Relaxed crystal structures

HfO2 (P42/nmc), relaxed in r2SCAN:
{"group": "P4_2/nmc", "origin": 1, "cell": {"a": 3.577, "c": 5.203}, "sites": [["Hf", "2a", 0, 0, 0], ["O", "4d", 0, 0.5, 0.1962]]}

HfO2 (P42/nmc), relaxed in PBEsol:
{"group": "P4_2/nmc", "origin": 1, "cell": {"a": 3.567, "c": 5.165}, "sites": [["Hf", "2a", 0, 0, 0], ["O", "4d", 0, 0.5, 0.2002]]}

Hf7SiO16 (F-43m), relaxed in r2SCAN:
{"group": "F-43m", "cell": {"a": 10.114}, "sites": [["Hf", "4a", 0, 0, 0], ["Hf", "24g", 0.0043, 0.25, 0.25], ["Si", "4b", 0.5, 0.5, 0.5], ["O", "16e", 0.1119, 0.1119, 0.1119], ["O", "16e", 0.3506, 0.3506, 0.3506], ["O", "16e", 0.5964, 0.5964, 0.5964], ["O", "16e", 0.8543, 0.8543, 0.8543]]}

HfZr7O16 (I-4m2), relaxed in r2SCAN:
{"group": "I-4m2", "cell": {"a": 7.197, "c": 10.45}, "sites": [["Hf", "2a", 0, 0, 0], ["Zr", "2b", 0, 0, 0.5], ["Zr", "4f", 0, 0.5, 0.0005], ["Zr", "8h", 0.2501, 0.7501, 0.25], ["O", "8i", 0.2485, 0, 0.9022], ["O", "8i", 0.2498, 0, 0.1514], ["O", "8i", 0.2496, 0, 0.4014], ["O", "8i", 0.2516, 0, 0.6515]]}

Hf15SiO32 (I-42m), relaxed in r2SCAN:
{"group": "I-42m", "cell": {"a": 10.076, "c": 10.512}, "sites": [["Si", "2a", 0, 0, 0], ["Hf", "2b", 0, 0, 0.5], ["Hf", "4c", 0, 0.5, 0], ["Hf", "8i", 0.2346, 0.2346, 0.0015], ["Hf", "16j", 0.2504, -0.011, 0.2649], ["O", "8i", 0.0995, 0.0995, 0.0814], ["O", "8i", 0.1058, 0.1058, 0.3361], ["O", "8i", 0.1331, 0.1331, 0.5855], ["O", "8i", 0.1513, 0.1513, 0.8347], ["O", "16j", 0.3545, 0.1178, 0.1492], ["O", "16j", 0.3628, 0.109, 0.4038]]}

Hf15SiO32 (I-4), no spin, relaxed in r2SCAN:
{"group": "I-4", "cell": {"a": 10.08, "c": 10.52}, "sites": [["Si", "2a", 0, 0, 0], ["Hf", "2b", 0, 0, 0.5], ["Hf", "4f", 0, 0.5, -0.0115], ["Hf", "8g", 0.2363, 0.2315, 0.0016], ["Hf", "8g", 0.2456, -0.0086, 0.2576], ["Hf", "8g", -0.0152, 0.2551, 0.2732], ["O", "8g", 0.1166, 0.0809, 0.0795], ["O", "8g", 0.1031, 0.1064, 0.3347], ["O", "8g", 0.133, 0.1339, 0.5845], ["O", "8g", 0.1569, 0.1466, 0.8343], ["O", "8g", 0.3621, 0.1182, 0.1515], ["O", "8g", 0.1178, 0.342, 0.1479], ["O", "8g", 0.3611, 0.1147, 0.4018], ["O", "8g", 0.1027, 0.3654, 0.406]]}

Ba3SrHf4O12 (Im-3m), relaxed in r2SCAN:
{"group": "Im-3m", "cell": {"a": 8.325}, "sites": [["Sr", "2a", 0, 0, 0], ["Ba", "6b", 0, 0.5, 0.5], ["Hf", "8c", 0.25, 0.25, 0.25], ["O", "24h", 0, 0.2486, 0.2486]]}

Hf7SnO16 (I-4m2), relaxed in PBEsol:
{"group": "I-4m2", "cell": {"a": 7.151, "c": 10.293}, "sites": [["Sn", "2a", 0, 0, 0], ["Hf", "2b", 0, 0, 0.5], ["Hf", "4f", 0, 0.5, -0.0025], ["Hf", "8h", 0.2504, 0.7504, 0.25], ["O", "8i", 0.2367, 0, 0.8969], ["O", "8i", 0.2734, 0, 0.1495], ["O", "8i", 0.2382, 0, 0.3968], ["O", "8i", 0.2713, 0, 0.6481]]}

Hf3SnO8 (P-43m), relaxed in PBEsol:
{"group": "P-43m", "cell": {"a": 5.088}, "sites": [["Sn", "1a", 0, 0, 0], ["Hf", "3c", 0, 0.5, 0.5], ["O", "4e", 0.2243, 0.2243, 0.2243], ["O", "4e", 0.7119, 0.7119, 0.7119]]}

Hf3TiO8 (P-43m), relaxed in PBEsol:
{"group": "P-43m", "cell": {"a": 5.032}, "sites": [["Ti", "1a", 0, 0, 0], ["Hf", "3c", 0, 0.5, 0.5], ["O", "4e", 0.2131, 0.2131, 0.2131], ["O", "4e", 0.7079, 0.7079, 0.7079]]}

Hf7TiO16 (F-43m), relaxed in PBEsol:
{"group": "F-43m", "cell": {"a": 10.107}, "sites": [["Hf", "4a", 0, 0, 0], ["Hf", "24g", 0.0021, 0.25, 0.25], ["Ti", "4b", 0.5, 0.5, 0.5], ["O", "16e", 0.1133, 0.1133, 0.1133], ["O", "16e", 0.3566, 0.3566, 0.3566], ["O", "16e", 0.6072, 0.6072, 0.6072], ["O", "16e", 0.8576, 0.8576, 0.8576]]}

Hf7TiO16 (P-42m), relaxed in r2SCAN:
{"group": "P-42m", "cell": {"a": 5.042, "c": 10.338}, "sites": [["Ti", "1a", 0, 0, 0], ["Hf", "1c", 0, 0, 0.5], ["Hf", "1d", 0.5, 0.5, 0], ["Hf", "1b", 0.5, 0.5, 0.5], ["Hf", "4m", 0, 0.5, 0.2485], ["O", "4n", 0.2203, 0.2203, 0.0954], ["O", "4n", 0.2459, 0.2459, 0.3477], ["O", "4n", 0.2507, 0.2507, 0.5992], ["O", "4n", 0.2918, 0.2918, 0.8471]]}

Hf7TiO16 (P-4m2), relaxed in r2SCAN:
{"group": "P-4m2", "cell": {"a": 7.176, "c": 5.065}, "sites": [["Ti", "1a", 0, 0, 0], ["Hf", "1b", 0.5, 0.5, 0], ["Hf", "2g", 0, 0.5, -0.0128], ["Hf", "4i", 0.2501, 0.2501, 0.5], ["O", "4j", 0.2135, 0, 0.7907], ["O", "4j", 0.2897, 0, 0.2979], ["O", "4k", 0.2775, 0.5, 0.7632], ["O", "4k", 0.2139, 0.5, 0.2715]]}

Hf15TiO32 (R3m), relaxed in r2SCAN:
{"group": "R3m", "cell": {"a": 7.18, "c": 35.188}, "sites": [["Ti", "3a", 0, 0, -0.0002], ["Hf", "3a", 0, 0, 0.25], ["Hf", "3a", 0, 0, 0.5003], ["Hf", "3a", 0, 0, 0.7502], ["Hf", "9b", 0.498, 0.502, 0.0006], ["Hf", "9b", 0.5009, 0.4991, 0.2502], ["Hf", "9b", 0.5006, 0.4994, 0.4999], ["Hf", "9b", 0.5006, 0.4994, 0.7495], ["O", "3a", 0, 0, 0.0533], ["O", "3a", 0, 0, 0.3067], ["O", "3a", 0, 0, 0.5573], ["O", "3a", 0, 0, 0.8069], ["O", "3a", 0, 0, 0.9278], ["O", "3a", 0, 0, 0.1803], ["O", "3a", 0, 0, 0.4303], ["O", "3a", 0, 0, 0.6786], ["O", "9b", 0.858, 0.142, 0.9821], ["O", "9b", 0.8486, 0.1514, 0.2311], ["O", "9b", 0.8476, 0.1524, 0.4811], ["O", "9b", 0.8488, 0.1512, 0.7311], ["O", "9b", 0.1918, 0.8082, 0.024], ["O", "9b", 0.1881, 0.8119, 0.2744], ["O", "9b", 0.186, 0.814, 0.5233], ["O", "9b", 0.1883, 0.8117, 0.7728]]}
